Relaxed structures: Pm-3m TmAu(110) on I4/mmm In(110)

4 cells of TmAu(110) on 6 of In(110), with [1-10] along [001]; the film is strained by −0.1% and −4.9% in the plane and +2.6% along its normal. The learned potential PET-MAD placed the film on the substrate, for up to three pairs of terminations. DFT then relaxed up to 6 Å on each side of the interface, with the rest of the substrate held and the rest of the film rigid, and the same atoms of each slab alone.

The interface (20 Au, 30 In and 20 Tm atoms), relaxed in r2SCAN+rVV10:
70
Lattice="-3.3536 3.3224 0 -9.8745 -9.9672 0 0 0 35.84" pbc="T T F"
In -9.904 -6.646 6.51
In -9.935 -3.324 6.51
In -6.613 -3.324 6.51
In -6.644 -0.001 6.51
In -3.321 -0.001 6.51
In -3.352 3.321 6.51
In -11.581 -4.989 8.846
In -8.259 -4.989 8.846
In -8.29 -1.667 8.846
In -4.967 -1.667 8.846
In -4.998 1.656 8.846
In -1.676 1.656 8.846
In -9.906 -6.645 11.181
In -6.583 -6.645 11.181
In -6.614 -3.322 11.181
In -3.292 -3.322 11.181
In -3.323 0 11.181
In 0 0 11.181
In -8.28 -4.963 13.405
In -1.664 -1.642 13.405
In -8.244 -8.268 13.718
In -11.445 -8.15 13.677
In -4.971 -4.963 13.717
In -5.118 -1.762 13.695
In -3.331 0.033 15.428
In -9.685 -6.362 15.778
In -6.898 -3.548 15.776
In -3.137 -3.123 16.131
In -0.179 -0.136 16.134
In -6.613 -6.616 16.286
Tm -8.289 -4.954 18.422
Tm -10.779 -7.469 18.459
Tm -5.798 -2.44 18.455
Tm -3.351 0.03 18.47
Au -7.841 -7.856 18.912
Au -5.382 -5.374 18.911
Au -2.904 -2.873 18.919
Au -0.446 -0.391 18.921
Au -4.59 -1.221 20.938
Au -2.114 1.279 20.944
Au -9.522 -6.198 20.973
Au -7.056 -3.709 20.964
Tm -9.076 -9.103 21.211
Tm -6.611 -6.614 21.199
Tm -4.148 -4.128 21.211
Tm -1.675 -1.632 21.231
Au -7.846 -7.861 23.665
Tm -10.757 -7.446 23.665
Au -5.377 -5.369 23.665
Tm -8.288 -4.954 23.665
Au -2.909 -2.877 23.665
Tm -5.82 -2.462 23.665
Au -0.44 -0.386 23.665
Tm -3.351 0.03 23.665
Tm -9.081 -9.108 26.247
Tm -6.612 -6.616 26.247
Tm -4.144 -4.124 26.247
Tm -1.675 -1.633 26.247
Au -9.524 -6.2 26.596
Au -7.055 -3.708 26.596
Au -4.586 -1.217 26.596
Au -2.118 1.275 26.596
Au -7.849 -7.86 28.677
Au -5.381 -5.369 28.677
Au -2.912 -2.877 28.677
Au -0.444 -0.385 28.677
Tm -10.762 -7.446 29.109
Tm -8.293 -4.954 29.109
Tm -5.825 -2.462 29.109
Tm -3.356 0.03 29.109

The strained slab of Pm-3m TmAu(110) alone (20 Au and 20 Tm atoms), relaxed in r2SCAN+rVV10:
40
Lattice="-3.3536 3.3224 0 -9.8745 -9.9672 0 0 0 24" pbc="T T F"
Tm -10.762 -7.453 6.854
Tm -8.293 -4.961 6.854
Tm -5.825 -2.47 6.854
Tm -3.356 0.022 6.854
Au -7.851 -7.869 7.212
Au -5.382 -5.377 7.212
Au -2.914 -2.885 7.212
Au -0.445 -0.393 7.212
Au -9.528 -6.208 9.379
Au -7.059 -3.716 9.379
Au -4.591 -1.224 9.379
Au -2.122 1.268 9.379
Tm -9.085 -9.115 9.515
Tm -6.617 -6.623 9.515
Tm -4.148 -4.131 9.515
Tm -1.679 -1.639 9.515
Au -7.85 -7.868 11.982
Tm -10.761 -7.453 11.982
Au -5.381 -5.377 11.982
Tm -8.292 -4.961 11.982
Au -2.913 -2.885 11.982
Tm -5.824 -2.47 11.982
Au -0.444 -0.393 11.982
Tm -3.355 0.022 11.982
Tm -9.085 -9.115 14.564
Tm -6.616 -6.624 14.564
Tm -4.148 -4.132 14.564
Tm -1.679 -1.64 14.564
Au -9.527 -6.208 14.913
Au -7.059 -3.716 14.913
Au -4.59 -1.224 14.913
Au -2.122 1.268 14.913
Au -7.853 -7.868 16.994
Au -5.385 -5.376 16.994
Au -2.916 -2.884 16.994
Au -0.447 -0.392 16.994
Tm -10.766 -7.453 17.426
Tm -8.297 -4.961 17.426
Tm -5.829 -2.47 17.426
Tm -3.36 0.022 17.426
